Relaxed structures from a DFT study of an O vacancy in amorphous InGaZnO4 of low density (5.53 g/cm³)

They can include metastable forms and reference structures, such as a clean host or a free molecule. Learned potentials proposed many of the starting structures, and made any amorphous part.

A periodic cell (Ga24In24O95Zn24, charge +2), relaxed in r2SCAN:
167
Lattice="13.2654 0 0 0 13.2654 0 0 0 13.2654" pbc="T T T"
In 7.561 1.794 0.138
O 11.333 3.08 0.207
Ga 2.764 1.724 0.297
Zn 10.369 9.546 0.634
O 6.563 8.61 0.717
Zn 13.097 2.26 0.776
O 5.622 3.952 0.852
O 3.648 8.563 0.915
O 6.237 0.445 1.068
O 8.653 10.732 1.052
O 7.907 5.735 1.247
Zn 9.898 5.97 1.248
O 4.136 11.995 1.251
In 9.994 12.415 1.336
O 1.873 0.469 1.374
In 5.018 10.027 1.419
Ga 2.291 11.923 1.445
Zn 3.813 4.591 1.487
O 3.15 2.844 1.688
O 9.352 7.85 1.743
Ga 7.509 7.45 1.764
O 12.098 12.538 1.774
O 8.169 2.773 1.899
Zn 10.207 3.036 1.901
Ga 7.089 4.258 1.903
O 11.217 9.822 2.332
Ga 5.385 13.01 2.519
O 10.211 1.244 2.617
O 10.687 4.784 2.551
Zn 3.251 7.759 2.584
O 0.111 2.185 2.706
O 4.158 6.035 2.683
O 1.385 11.017 2.724
Zn 8.03 10.736 2.911
Zn 12.668 10.905 2.996
O 6.112 11.174 2.98
In 2.279 1.653 3.132
Ga 10.169 8.63 3.214
In 12.067 0.684 3.398
O 6.634 7.427 3.39
O 9.181 12.234 3.382
O 3.862 9.843 3.465
O 3.866 0.296 3.553
O 6.652 4.557 3.696
In 8.445 0.931 3.844
Ga 5.497 6.062 3.908
O 6.41 0.51 4.019
Ga 11.013 5.551 4.149
O 11.228 7.389 4.072
O 2.088 7.983 4.053
O 8.805 9.429 4.139
Ga 1.962 9.896 4.119
Zn 13.254 3.191 4.524
Ga 5.178 10.538 4.535
O 0.03 9.737 4.591
O 12.192 12.257 4.564
O 1.879 2.826 4.732
Ga 8.034 4.281 4.9
Zn 7.423 8.351 4.897
O 8.968 2.693 4.959
O 9.352 5.608 5.004
Zn 10.266 11.765 4.993
Ga 4.873 0.334 5.112
O 12.445 4.867 5.121
O 11.934 1.898 5.18
O 4.727 6.25 5.557
In 12.091 8.437 5.641
In 2.778 7.044 5.718
O 5.904 9.329 5.673
O 2.064 10.935 5.7
O 4.854 11.882 5.791
O 9.432 0.153 5.893
Ga 10.35 1.822 5.999
O 11.019 10.344 6.109
In 13.228 11.257 6.129
O 4.329 1.691 6.189
In 2.954 3.368 6.411
O 2.007 5.222 6.42
O 7.213 4.542 6.494
O 0.305 7.286 6.508
Ga 0.182 5.475 6.555
O 7.623 7.377 6.588
Ga 9.205 6.493 6.66
Zn 5.807 5.714 7.108
O 10.615 7.648 7.095
In 3.523 10.768 7.143
O 2.909 8.493 7.242
O 7.164 1.752 7.389
Ga 5.442 2.243 7.523
Zn 8.486 0.309 7.591
O 1.46 2.473 7.576
In 6.436 8.818 7.644
O 4.7 3.993 7.665
O 9.979 2.142 7.789
O 9.638 5.143 7.818
In 10.116 9.561 7.785
In 8.326 3.47 7.87
O 13.179 9.869 7.878
O 12.911 12.533 7.859
Zn 1.004 8.347 8.008
O 8.133 9.957 8.02
O 12.901 4.815 8.222
O 2.739 12.388 8.203
In 1.15 0.579 8.291
O 4.818 9.856 8.589
O 5.63 7.017 8.66
Ga 0.717 3.488 8.961
In 11.129 5.527 9.115
In 3.676 7.815 9.106
Ga 12.639 11.143 9.123
O 4.963 1.792 9.259
O 7.86 12.868 9.252
O 10.866 10.633 9.387
Zn 10.961 2.167 9.481
O 1.653 7.284 9.471
O 12.898 2.118 9.626
Zn 5.347 3.955 9.569
O 7.302 4.084 9.552
Zn 7.876 10.881 9.628
Zn 6.191 0.449 9.792
O 2.181 3.612 10.034
Ga 3.081 12.4 10.016
O 2.044 0.663 10.25
O 11.431 7.219 10.24
O 10.374 4.046 10.486
Zn 6.757 7.234 10.512
O 4.884 12.35 10.5
Zn 3.537 2.143 10.586
O 6.923 9.241 10.639
O 2.824 10.678 10.629
O 10.072 1.016 10.691
O 8.594 6.385 10.705
In 4.952 10.158 10.777
O 0.044 11.432 10.794
Ga 8.55 4.512 10.867
In 0.191 7.2 10.971
O 4.16 8.237 11.047
Zn 10.445 10.58 11.23
Ga 8.65 13.248 11.177
Zn 0.579 1.505 11.257
O 4.541 3.876 11.281
O 8.608 11.402 11.342
O 0.085 5.194 11.477
Ga 10.028 7.223 11.54
Ga 1.336 10.294 11.611
O 6.956 0.694 11.65
In 2.065 4.522 11.864
O 5.992 6.24 12.02
O 0.537 8.783 12.105
O 9.65 8.906 12.148
Zn 11.662 4.545 12.244
O 3.875 1.129 12.289
O 7.661 3.67 12.266
Zn 10.787 1.53 12.405
Ga 5.924 4.438 12.373
O 12.642 0.874 12.6
In 7.668 9.894 12.62
In 5.263 12.878 12.649
O 1.371 2.689 12.728
O 5.704 10.809 12.701
O 10.694 6.103 12.805
In 4.352 7.221 12.819
O 11.035 11.216 12.917
In 12.831 12.153 13.042
O 9.241 0.504 13.142
O 1.477 11.402 13.119
O 3.051 5.636 13.224

A periodic cell (Ga24In24O95Zn24, charge +2), relaxed in HSE06:
167
Lattice="13.2654 0 0 0 13.2654 0 0 0 13.2654" pbc="T T T"
In 7.561 1.793 0.131
O 11.342 3.069 0.211
Ga 2.761 1.709 0.297
Zn 10.376 9.556 0.635
Zn 13.095 2.245 0.777
O 6.62 8.686 0.761
O 5.607 4.003 0.859
O 3.693 8.532 0.917
O 8.675 10.761 1.046
O 6.212 0.466 1.054
O 7.902 5.761 1.24
Zn 9.896 5.983 1.257
O 4.135 11.977 1.252
In 9.99 12.425 1.341
O 1.89 0.458 1.384
In 5.026 10.024 1.409
Zn 3.794 4.595 1.491
Ga 2.292 11.911 1.451
O 3.135 2.84 1.676
O 9.361 7.855 1.748
O 8.172 2.805 1.844
Ga 7.517 7.47 1.769
O 12.074 12.545 1.781
Zn 10.199 3.038 1.903
Ga 7.093 4.279 1.885
O 11.237 9.805 2.334
Ga 5.392 13.009 2.509
O 10.195 1.25 2.647
O 10.682 4.791 2.559
Zn 3.247 7.743 2.581
O 0.113 2.152 2.711
O 4.111 6.004 2.736
O 1.392 11.007 2.734
Zn 8.037 10.737 2.903
Zn 12.676 10.898 3.009
O 6.113 11.182 2.972
In 2.288 1.654 3.125
Ga 10.179 8.628 3.213
In 12.052 0.68 3.407
O 6.623 7.411 3.381
O 9.193 12.231 3.391
O 3.886 0.317 3.539
O 3.869 9.842 3.458
O 6.672 4.561 3.685
In 8.456 0.902 3.888
Ga 5.495 6.045 3.902
O 6.424 0.507 4.012
O 11.224 7.391 4.089
O 2.103 7.986 4.066
O 8.797 9.412 4.117
Ga 1.97 9.891 4.127
Ga 11.024 5.553 4.152
Zn 13.258 3.174 4.517
Ga 5.18 10.545 4.52
O 0.037 9.733 4.614
O 12.212 12.261 4.571
O 1.885 2.796 4.736
Ga 8.041 4.284 4.9
Zn 7.41 8.345 4.885
O 8.957 2.688 4.959
O 9.374 5.59 5.029
Zn 10.286 11.776 5.002
Ga 4.883 0.343 5.097
O 12.457 4.857 5.111
O 11.925 1.894 5.179
O 4.739 6.252 5.553
In 12.085 8.442 5.648
In 2.799 7.025 5.704
O 5.917 9.355 5.668
O 2.075 10.927 5.707
O 4.848 11.89 5.771
O 9.434 0.165 5.899
Ga 10.344 1.839 5.998
O 11.021 10.35 6.115
In 13.242 11.251 6.13
O 4.345 1.696 6.178
In 2.951 3.359 6.404
O 2.006 5.214 6.392
O 7.225 4.55 6.492
Ga 0.183 5.467 6.547
O 0.269 7.271 6.514
O 7.625 7.384 6.582
Ga 9.208 6.506 6.665
Zn 5.809 5.717 7.104
O 10.593 7.686 7.081
In 3.539 10.781 7.133
O 2.92 8.466 7.222
O 7.167 1.782 7.399
Ga 5.443 2.251 7.517
Zn 8.472 0.335 7.595
O 1.482 2.455 7.585
In 6.429 8.82 7.627
O 4.693 3.989 7.655
O 9.976 2.173 7.781
O 9.637 5.174 7.844
In 10.097 9.58 7.773
In 8.331 3.498 7.871
O 13.207 9.876 7.866
O 12.948 12.525 7.86
Zn 1.014 8.335 7.976
O 8.121 9.941 8.035
O 12.904 4.798 8.215
O 2.763 12.383 8.208
In 1.183 0.561 8.278
O 5.622 7.039 8.648
O 4.809 9.861 8.575
Ga 0.716 3.467 8.955
In 11.142 5.498 9.13
In 3.672 7.823 9.084
Ga 12.65 11.128 9.113
O 4.966 1.799 9.252
O 7.857 12.873 9.252
O 10.88 10.615 9.373
Zn 10.953 2.15 9.476
O 7.309 4.091 9.546
O 1.654 7.295 9.464
O 12.889 2.119 9.626
Zn 5.358 3.941 9.569
Zn 7.857 10.888 9.629
Zn 6.189 0.456 9.802
Ga 3.093 12.402 10.021
O 2.157 3.606 10.053
O 2.042 0.652 10.235
O 11.435 7.188 10.246
O 10.357 4.052 10.493
Zn 6.746 7.255 10.538
O 4.892 12.349 10.498
Zn 3.539 2.15 10.59
O 10.067 1.015 10.698
O 8.575 6.391 10.737
O 6.907 9.263 10.659
O 2.835 10.704 10.674
In 4.946 10.161 10.779
O 0.036 11.387 10.793
Ga 8.537 4.522 10.872
In 0.195 7.202 10.954
O 4.142 8.25 11.018
Zn 0.571 1.485 11.245
Zn 10.453 10.574 11.223
Ga 8.65 13.246 11.175
O 4.545 3.873 11.276
O 8.62 11.405 11.334
O 0.073 5.213 11.494
Ga 10.025 7.222 11.541
Ga 1.335 10.289 11.626
O 6.963 0.688 11.658
In 2.009 4.499 11.877
O 5.935 6.262 12.025
O 0.619 8.738 12.11
O 9.653 8.907 12.143
O 3.861 1.107 12.286
O 7.629 3.675 12.255
Zn 11.65 4.556 12.267
Zn 10.792 1.513 12.413
Ga 5.904 4.459 12.376
O 12.644 0.85 12.598
In 7.676 9.923 12.625
In 5.263 12.878 12.646
O 1.365 2.664 12.728
O 5.703 10.822 12.694
O 10.684 6.111 12.811
In 4.252 7.206 12.761
O 11.044 11.214 12.913
O 1.447 11.386 13.144
In 12.822 12.146 13.065
O 9.238 0.508 13.153
O 3.007 5.617 13.21

A periodic cell (Ga24In24O95Zn24, charge +2), relaxed in r2SCAN:
167
Lattice="13.2654 0 0 0 13.2654 0 0 0 13.2654" pbc="T T T"
In 7.556 1.768 0.133
O 11.322 3.054 0.208
Ga 2.765 1.708 0.271
O 6.586 8.611 0.722
Zn 10.387 9.55 0.669
Zn 13.084 2.223 0.777
O 5.643 3.865 0.774
O 3.637 8.572 0.903
O 6.242 0.415 1.078
O 8.67 10.746 1.102
O 7.925 5.729 1.229
Zn 9.92 5.966 1.265
O 4.136 11.985 1.271
O 1.883 0.453 1.356
Zn 3.839 4.533 1.426
In 5.025 10.012 1.435
In 10.001 12.429 1.359
Ga 2.293 11.905 1.456
O 3.159 2.813 1.678
Ga 7.094 4.24 1.841
Ga 7.522 7.442 1.76
O 9.362 7.842 1.757
O 12.109 12.523 1.798
O 8.174 2.758 1.883
Zn 10.2 3.013 1.897
O 11.212 9.812 2.376
O 4.238 6.068 2.488
Ga 5.383 12.995 2.537
O 10.208 1.215 2.611
O 10.675 4.758 2.565
Zn 3.244 7.756 2.571
O 0.11 2.159 2.705
O 1.388 11.004 2.739
Zn 8.035 10.731 2.957
Zn 12.669 10.896 3.023
O 6.114 11.15 3.007
In 2.283 1.63 3.124
Ga 10.155 8.616 3.243
In 12.065 0.67 3.418
O 6.644 7.425 3.385
O 9.197 12.219 3.422
O 3.869 9.813 3.48
O 3.868 0.283 3.577
O 6.649 4.546 3.637
Ga 5.489 6.049 3.804
In 8.441 0.907 3.854
O 6.412 0.485 4.032
O 2.077 7.957 4.031
O 11.222 7.369 4.084
Ga 1.965 9.875 4.125
Ga 11.003 5.532 4.159
O 8.783 9.395 4.173
Zn 13.254 3.174 4.519
O 0.033 9.72 4.61
Ga 5.177 10.518 4.559
O 12.206 12.25 4.595
O 1.876 2.807 4.721
O 8.959 2.676 4.939
Ga 8.022 4.258 4.859
Zn 7.382 8.339 4.92
O 9.336 5.59 5.009
Zn 10.278 11.777 5.034
Ga 4.878 0.333 5.142
O 12.437 4.844 5.121
O 11.917 1.899 5.181
O 4.65 6.194 5.42
In 12.079 8.425 5.649
In 2.727 7.027 5.718
O 5.868 9.299 5.728
O 2.08 10.891 5.715
O 4.858 11.867 5.81
O 9.421 0.161 5.92
Ga 10.334 1.834 6.007
O 11.007 10.334 6.123
In 13.248 11.236 6.147
O 4.385 1.727 6.186
In 2.958 3.338 6.399
O 7.194 4.49 6.449
O 1.995 5.192 6.42
O 0.298 7.26 6.502
Ga 0.172 5.445 6.556
O 7.549 7.29 6.592
Ga 9.181 6.472 6.664
Zn 5.751 5.655 6.912
O 10.585 7.636 7.083
In 3.552 10.7 7.156
O 2.887 8.462 7.25
Zn 8.477 0.346 7.62
O 7.127 1.771 7.554
O 1.462 2.433 7.566
Ga 5.38 2.241 7.661
O 4.661 3.981 7.691
In 6.413 8.695 7.694
O 9.955 2.166 7.793
O 9.626 5.149 7.844
In 10.124 9.545 7.807
In 8.285 3.496 7.9
O 13.136 9.832 7.885
O 12.946 12.505 7.877
Zn 0.981 8.327 8.011
O 8.122 9.808 8.101
O 12.894 4.78 8.216
O 2.76 12.306 8.215
In 1.214 0.532 8.295
O 5.435 6.724 8.618
O 4.827 9.727 8.631
Ga 0.715 3.445 8.95
In 11.145 5.521 9.123
In 3.631 7.753 9.129
Ga 12.636 11.124 9.135
O 4.751 1.44 9.166
O 7.87 12.817 9.253
Zn 5.36 4.726 9.443
O 10.848 10.648 9.396
Zn 10.965 2.153 9.466
O 1.61 7.257 9.474
O 12.888 2.107 9.642
O 7.297 4.22 9.559
Zn 7.892 10.847 9.639
Zn 6.177 0.374 9.766
O 2.175 3.593 10.031
Ga 3.125 12.395 10.022
O 11.442 7.233 10.235
O 2.027 0.602 10.263
Zn 3.677 2.257 10.529
O 10.391 4.055 10.501
O 4.907 12.26 10.548
O 2.822 10.654 10.633
O 10.048 1.025 10.677
O 6.926 9.23 10.716
O 8.654 6.392 10.822
In 4.926 10.098 10.837
O 0.006 11.349 10.827
Ga 8.575 4.513 10.867
Zn 6.929 7.318 10.881
In 0.182 7.199 10.998
O 4.657 3.956 11.061
O 4.157 8.168 11.068
Zn 10.462 10.586 11.249
Ga 8.639 13.241 11.164
Zn 0.589 1.456 11.251
O 0.032 5.181 11.443
O 8.614 11.394 11.354
O 6.945 0.683 11.634
Ga 10.11 7.24 11.597
Ga 1.347 10.266 11.63
In 1.97 4.491 11.848
O 5.991 6.207 12.109
O 0.612 8.733 12.165
O 9.674 8.916 12.18
O 3.922 1.197 12.263
O 7.705 3.64 12.252
Ga 5.952 4.366 12.292
Zn 11.636 4.519 12.252
Zn 10.781 1.509 12.393
O 12.63 0.846 12.595
O 1.346 2.66 12.734
In 7.685 9.951 12.678
O 5.706 10.805 12.742
In 5.252 12.879 12.652
O 10.799 6.139 12.863
In 4.304 7.166 12.856
O 11.035 11.213 12.946
O 9.238 0.485 13.135
O 1.483 11.386 13.129
In 12.839 12.135 13.063
O 3.03 5.557 13.178

A periodic cell (Ga24In24O95Zn24, charge +2), relaxed in HSE06:
167
Lattice="13.2654 0 0 0 13.2654 0 0 0 13.2654" pbc="T T T"
In 7.552 1.771 0.125
O 11.33 3.042 0.212
Ga 2.758 1.693 0.268
Zn 10.395 9.565 0.671
Zn 13.079 2.205 0.779
O 5.632 3.904 0.777
O 6.648 8.691 0.762
O 3.677 8.549 0.898
O 6.213 0.44 1.063
O 8.694 10.78 1.102
O 7.922 5.755 1.22
Zn 9.922 5.979 1.275
O 4.132 11.97 1.27
O 1.896 0.44 1.362
Zn 3.823 4.534 1.423
In 5.033 10.011 1.423
In 9.999 12.45 1.369
Ga 2.293 11.892 1.462
O 3.14 2.807 1.663
O 8.178 2.79 1.828
Ga 7.099 4.262 1.822
Ga 7.533 7.463 1.762
O 9.372 7.847 1.763
O 12.088 12.53 1.809
Zn 10.191 3.013 1.898
O 11.236 9.792 2.377
O 4.185 6.036 2.534
Ga 5.388 12.995 2.527
O 10.19 1.216 2.638
O 10.671 4.763 2.574
Zn 3.236 7.745 2.562
O 0.111 2.124 2.711
O 1.391 10.999 2.75
Zn 8.042 10.734 2.952
Zn 12.673 10.891 3.038
O 6.113 11.159 2.995
In 2.29 1.629 3.114
Ga 10.168 8.614 3.241
In 12.048 0.666 3.43
O 6.633 7.411 3.37
O 9.205 12.216 3.435
O 3.874 9.812 3.469
O 3.884 0.302 3.563
O 6.669 4.554 3.624
Ga 5.485 6.036 3.79
In 8.449 0.877 3.903
O 6.422 0.481 4.027
O 2.087 7.964 4.038
O 11.218 7.371 4.102
O 8.779 9.381 4.15
Ga 1.971 9.873 4.131
Ga 11.016 5.533 4.163
Zn 13.257 3.156 4.512
Ga 5.178 10.521 4.541
O 0.036 9.717 4.632
O 12.22 12.254 4.606
O 1.88 2.771 4.726
O 8.945 2.67 4.939
Ga 8.029 4.263 4.854
Zn 7.375 8.33 4.902
O 9.36 5.571 5.032
Zn 10.292 11.784 5.047
Ga 4.883 0.336 5.128
O 12.45 4.834 5.111
O 11.902 1.896 5.181
O 4.654 6.2 5.404
In 2.739 7.01 5.699
In 12.074 8.43 5.659
O 5.881 9.318 5.717
O 2.088 10.886 5.72
O 4.851 11.868 5.787
O 9.419 0.173 5.93
Ga 10.325 1.851 6.009
O 11.002 10.333 6.13
In 13.259 11.229 6.149
O 4.39 1.72 6.182
In 2.951 3.322 6.393
O 7.208 4.505 6.443
O 1.997 5.181 6.387
Ga 0.177 5.436 6.547
O 0.274 7.244 6.497
O 7.566 7.308 6.584
Ga 9.19 6.481 6.669
Zn 5.732 5.637 6.892
O 10.572 7.666 7.075
In 3.568 10.702 7.141
O 2.896 8.447 7.221
Zn 8.461 0.375 7.628
O 7.127 1.803 7.565
O 1.481 2.409 7.581
Ga 5.375 2.24 7.658
O 4.649 3.971 7.675
In 6.407 8.69 7.668
O 9.946 2.197 7.786
In 10.097 9.557 7.794
In 8.285 3.527 7.899
O 9.632 5.176 7.868
O 13.156 9.832 7.867
O 12.987 12.491 7.881
Zn 0.99 8.315 7.975
O 8.106 9.791 8.12
O 12.905 4.767 8.211
O 2.796 12.29 8.219
In 1.261 0.501 8.273
O 5.401 6.724 8.57
O 4.827 9.72 8.614
Ga 0.716 3.422 8.95
In 11.164 5.495 9.135
In 3.628 7.759 9.095
Ga 12.645 11.099 9.125
O 4.752 1.448 9.166
O 7.862 12.822 9.254
Zn 5.37 4.752 9.426
O 10.857 10.629 9.378
Zn 10.951 2.147 9.465
O 7.308 4.247 9.548
O 1.615 7.267 9.459
Zn 7.879 10.854 9.642
O 12.866 2.132 9.66
Zn 6.17 0.377 9.777
Ga 3.13 12.387 10.032
O 2.159 3.579 10.055
O 1.994 0.558 10.248
O 11.454 7.205 10.242
Zn 3.706 2.289 10.536
O 10.375 4.071 10.51
O 4.91 12.256 10.55
O 10.04 1.027 10.684
O 2.833 10.669 10.679
O 6.919 9.257 10.756
In 4.926 10.099 10.839
O 13.252 11.271 10.831
Ga 8.564 4.53 10.872
O 8.647 6.404 10.877
O 4.676 3.984 11.047
In 0.193 7.197 10.976
Zn 6.955 7.358 10.995
O 4.151 8.176 11.027
Zn 0.575 1.435 11.237
Zn 10.475 10.583 11.243
Ga 8.635 13.244 11.162
O 8.63 11.403 11.346
O 0.018 5.194 11.447
O 6.948 0.68 11.642
Ga 10.126 7.243 11.608
Ga 1.349 10.248 11.648
In 1.908 4.463 11.864
O 5.942 6.244 12.149
O 7.676 3.651 12.24
O 0.723 8.666 12.171
O 9.687 8.921 12.178
O 3.904 1.184 12.253
Ga 5.94 4.4 12.299
Zn 11.621 4.526 12.269
Zn 10.785 1.49 12.4
O 12.629 0.818 12.594
In 5.247 12.883 12.649
O 1.333 2.633 12.735
In 7.696 10.004 12.69
O 5.704 10.823 12.738
In 4.191 7.158 12.788
O 10.808 6.151 12.877
O 11.039 11.221 12.945
O 9.23 0.491 13.147
In 12.83 12.125 13.088
O 2.986 5.536 13.16
O 1.451 11.362 13.155

A periodic cell (Ga24In24O95Zn24, charge +2), relaxed in r2SCAN:
167
Lattice="13.2654 0 0 0 13.2654 0 0 0 13.2654" pbc="T T T"
In 7.555 1.822 0.123
O 11.332 3.093 0.209
Ga 2.809 1.857 0.265
O 6.604 8.601 0.674
Zn 13.098 2.264 0.78
O 5.604 3.974 0.839
Zn 10.357 9.51 0.75
O 3.65 8.653 0.995
O 6.255 0.424 1.086
O 8.631 10.695 1.096
O 4.153 11.984 1.238
O 1.902 0.586 1.276
O 7.913 5.78 1.255
Zn 9.909 5.968 1.311
In 5.117 10.047 1.269
Ga 2.311 12.064 1.383
In 9.924 12.431 1.352
Zn 3.815 4.673 1.505
O 3.142 2.931 1.708
Ga 7.543 7.492 1.79
O 12.037 12.562 1.78
O 8.143 2.802 1.876
Zn 10.18 3.006 1.887
Ga 7.078 4.298 1.875
O 9.392 7.862 1.851
O 11.387 9.675 2.394
Ga 5.349 12.996 2.516
O 10.15 1.223 2.644
O 10.645 4.732 2.602
O 4.281 6.186 2.563
Zn 3.165 7.821 2.635
O 0.084 2.161 2.722
O 1.409 11.493 2.841
Zn 7.962 10.681 2.942
O 5.973 11.016 3.011
Zn 12.649 11.02 2.988
In 2.249 1.681 3.104
Ga 10.23 8.636 3.344
In 12.015 0.684 3.438
O 6.676 7.528 3.419
O 9.078 12.209 3.376
O 3.816 0.286 3.526
O 6.646 4.615 3.669
In 8.39 0.91 3.884
Ga 5.53 6.145 3.873
O 1.865 7.245 3.894
O 3.57 9.619 3.931
O 6.356 0.402 4.041
O 11.303 7.289 4.041
Ga 10.949 5.463 4.218
O 8.848 9.452 4.2
Ga 1.988 10.527 4.27
In 13.226 7.804 4.389
Zn 13.248 3.188 4.536
O 0.252 9.793 4.477
Ga 5.129 10.401 4.608
O 12.102 12.22 4.56
O 1.869 2.83 4.732
Ga 7.986 4.291 4.904
O 8.922 2.707 4.956
O 9.297 5.641 5.026
Zn 7.511 8.33 4.983
Zn 10.131 11.732 5.006
Ga 4.79 0.279 5.111
O 12.5 4.911 5.095
O 11.886 1.937 5.188
O 4.743 6.29 5.521
In 2.802 6.997 5.739
O 6.034 9.356 5.747
O 9.364 0.18 5.843
O 4.69 11.81 5.752
O 1.823 11.28 5.94
Ga 10.3 1.834 6.004
O 4.266 1.629 6.202
O 10.914 10.46 6.174
In 12.931 11.124 6.221
In 2.899 3.328 6.449
O 0.337 7.285 6.369
O 7.126 4.46 6.485
O 2.012 5.202 6.528
Ga 0.182 5.481 6.611
O 7.554 7.263 6.627
Ga 9.134 6.382 6.768
Zn 5.812 5.742 7.093
O 2.834 8.572 7.161
In 3.426 10.803 7.207
O 7.087 1.655 7.414
Ga 5.381 2.211 7.524
O 10.53 7.331 7.527
Zn 8.532 0.294 7.612
O 1.374 2.452 7.59
O 4.659 3.967 7.649
O 9.617 4.903 7.747
In 6.507 8.817 7.735
O 9.904 2.021 7.81
In 10.392 9.368 7.804
In 8.231 3.37 7.873
Zn 0.895 8.369 7.89
O 12.963 9.805 8.014
O 12.867 12.504 7.973
O 8.315 9.77 8.055
O 12.847 4.87 8.248
In 1.134 0.54 8.291
O 2.792 12.451 8.289
O 4.777 9.84 8.583
O 5.562 7.024 8.658
Ga 0.651 3.511 8.973
In 11.014 5.709 9.008
In 3.626 7.872 9.083
Ga 12.561 11.159 9.24
O 4.946 1.792 9.278
O 7.895 12.84 9.257
O 1.603 7.346 9.375
Zn 10.9 2.274 9.496
Zn 5.302 3.981 9.549
O 7.258 4.1 9.545
O 10.787 10.636 9.459
Zn 8.125 10.852 9.555
O 12.831 2.183 9.679
Zn 6.218 0.453 9.753
O 2.152 3.647 10.004
Ga 3.091 12.472 10.098
O 2 0.699 10.283
O 11.428 7.256 10.33
O 10.362 4.127 10.458
Zn 6.734 7.245 10.547
O 4.91 12.381 10.507
Zn 3.5 2.182 10.56
O 6.922 9.232 10.61
O 10.042 1.074 10.703
O 8.581 6.401 10.7
In 4.98 10.185 10.74
O 2.843 10.761 10.733
Ga 8.534 4.524 10.842
In 0.196 7.215 10.936
O 13.264 11.352 10.914
O 4.113 8.29 11.053
Ga 8.658 13.249 11.169
Zn 0.542 1.568 11.27
O 4.496 3.924 11.27
Zn 10.465 10.521 11.311
O 8.634 11.402 11.349
O 0.086 5.222 11.483
O 6.97 0.723 11.634
Ga 10.013 7.201 11.591
Ga 1.368 10.267 11.684
In 2.06 4.571 11.837
O 5.933 6.282 12.04
Zn 11.641 4.557 12.195
O 0.744 8.676 12.161
O 9.643 8.876 12.229
O 3.905 1.184 12.277
O 7.63 3.703 12.251
Zn 10.781 1.549 12.409
Ga 5.891 4.475 12.36
O 12.634 0.876 12.614
In 7.708 9.885 12.577
In 5.299 12.928 12.619
O 1.365 2.751 12.72
O 5.763 10.853 12.658
In 4.281 7.277 12.837
O 10.666 6.078 12.856
O 11.011 11.162 13.007
In 12.787 12.152 13.046
O 9.229 0.511 13.145
O 3.015 5.682 13.232
O 1.41 11.342 13.224
